Relaxed crystal structures

VF4 (P21/c), relaxed in r2SCAN+rVV10:
{"group": "P2_1/c", "cell": {"a": 5.203, "b": 4.929, "c": 5.326, "beta": 118.1}, "sites": [["V", "2a", 0, 0, 0], ["F", "4e", 0.1055, 0.1887, 0.351], ["F", "4e", 0.3505, 0.6248, 0.6362]]}

KVF3 (I4/mcm), relaxed in r2SCAN+rVV10:
{"group": "I4/mcm", "cell": {"a": 5.777, "c": 8.256}, "sites": [["K", "4b", 0, 0.5, 0.25], ["V", "4c", 0, 0, 0], ["F", "4a", 0, 0, 0.25], ["F", "8h", 0.2185, 0.7185, 0]]}

RbVF3 (P63/mmc), relaxed in r2SCAN+rVV10:
{"group": "P6_3/mmc", "cell": {"a": 5.934, "c": 9.753}, "sites": [["Rb", "2a", 0, 0, 0], ["Rb", "2c", "1/3", "2/3", 0.25], ["V", "4f", "1/3", "2/3", 0.6166], ["F", "6g", 0.5, 0, 0], ["F", "6h", 0.8238, 0.6476, 0.25]]}

KVF3 (C2221), relaxed in r2SCAN+rVV10:
{"group": "C222_1", "cell": {"a": 5.807, "b": 10.035, "c": 9.674}, "sites": [["K", "4a", 0.0213, 0, 0], ["K", "4b", 0, 0.3377, 0.25], ["V", "8c", 0.9783, 0.3325, 0.6186], ["F", "4a", 0.5408, 0, 0], ["F", "8c", 0.2074, 0.2501, 0.4842], ["F", "4b", 0, 0.83, 0.25], ["F", "8c", 0.242, 0.4132, 0.7349]]}

CsVF3 (R-3m), relaxed in r2SCAN+rVV10:
{"group": "R-3m", "cell": {"a": 6.134, "c": 29.8}, "sites": [["Cs", "6c", 0, 0, 0.1283], ["Cs", "6c", 0, 0, 0.2875], ["V", "3a", 0, 0, 0], ["V", "3b", 0, 0, 0.5], ["V", "6c", 0, 0, 0.4087], ["F", "18h", 0.1478, 0.8522, 0.4551], ["F", "18h", 0.1682, 0.8318, 0.6275]]}

TlVF3 (P63/mmc), relaxed in r2SCAN+rVV10:
{"group": "P6_3/mmc", "cell": {"a": 5.913, "c": 9.872}, "sites": [["Tl", "2a", 0, 0, 0], ["Tl", "2c", "1/3", "2/3", 0.25], ["V", "4f", "1/3", "2/3", 0.6159], ["F", "6g", 0.5, 0, 0], ["F", "6h", 0.8228, 0.6456, 0.25]]}

FeVF8 (C2/m), relaxed in r2SCAN+rVV10:
{"group": "C2/m", "cell": {"a": 7.45, "b": 7.235, "c": 10.983, "beta": 103.61}, "sites": [["Fe", "4e", 0.25, 0.25, 0], ["V", "4i", 0.3277, 0, 0.3065], ["F", "4i", 0.2878, 0, 0.9527], ["F", "4g", 0, 0.1929, 0], ["F", "8j", 0.3264, 0.18, 0.1744], ["F", "8j", 0.3295, 0.1773, 0.4088], ["F", "4i", 0.0899, 0, 0.2472], ["F", "4i", 0.5643, 0, 0.3196]]}

FeVF8 (P21), relaxed in r2SCAN+rVV10:
{"group": "P2_1", "cell": {"a": 5.18, "b": 5.072, "c": 10.442, "beta": 103.45}, "sites": [["Fe", "2a", 0.7522, 0, -0.0011], ["V", "2a", 0.1791, 0.2321, 0.3215], ["F", "2a", 0.884, 0.1205, 0.1785], ["F", "2a", 0.3331, 0.379, 0.1819], ["F", "2a", 0.4482, 0.3493, 0.4337], ["F", "2a", 0.0224, 0.0875, 0.4298], ["F", "2a", 0.3307, 0.9466, 0.2845], ["F", "2a", 1.0005, 0.5235, 0.3057], ["F", "2a", 0.0407, 0.1864, 0.9561], ["F", "2a", 0.5367, 0.3099, 0.9602]]}

CoVF8 (P21), relaxed in r2SCAN+rVV10:
{"group": "P2_1", "cell": {"a": 5.037, "b": 5.059, "c": 10.407, "beta": 102.76}, "sites": [["Co", "2a", 0.7524, 0, 0.9993], ["V", "2a", 0.1777, 0.2373, 0.3202], ["F", "2a", 0.878, 0.1299, 0.1764], ["F", "2a", 0.3402, 0.3858, 0.1816], ["F", "2a", 0.4509, 0.3518, 0.4339], ["F", "2a", 0.0104, 0.0903, 0.4268], ["F", "2a", 0.3354, 0.9515, 0.283], ["F", "2a", 0.9965, 0.531, 0.3059], ["F", "2a", 0.0356, 0.1811, 0.9559], ["F", "2a", 0.5307, 0.3193, 0.9589]]}

FeVF6 (P2/c), relaxed in r2SCAN+rVV10:
{"group": "P2/c", "cell": {"a": 5.329, "b": 4.956, "c": 7.276, "beta": 95.59}, "sites": [["Fe", "2a", 0, 0, 0], ["V", "2b", 0.5, 0.5, 0], ["F", "2e", 0, 0.1278, 0.25], ["F", "2f", 0.5, 0.3678, 0.25], ["F", "4g", 0.3164, 0.8113, 0.0653], ["F", "4g", 0.1879, 0.317, 0.936]]}

FeVF8 (P21), relaxed in PBE+U:
{"group": "P2_1", "cell": {"a": 5.422, "b": 5.336, "c": 11.197, "beta": 103.44}, "sites": [["Fe", "2a", 0.7538, 0, 0.9998], ["V", "2a", 0.1557, 0.2428, 0.3045], ["F", "2a", 0.8726, 0.1176, 0.1708], ["F", "2a", 0.3043, 0.3826, 0.1716], ["F", "2a", 0.4091, 0.3663, 0.4101], ["F", "2a", 0.0091, 0.1075, 0.4094], ["F", "2a", 0.3118, 0.9709, 0.2756], ["F", "2a", 0.9748, 0.517, 0.2851], ["F", "2a", -0.0019, 0.2319, 0.9589], ["F", "2a", 0.499, 0.2663, 0.9661]]}
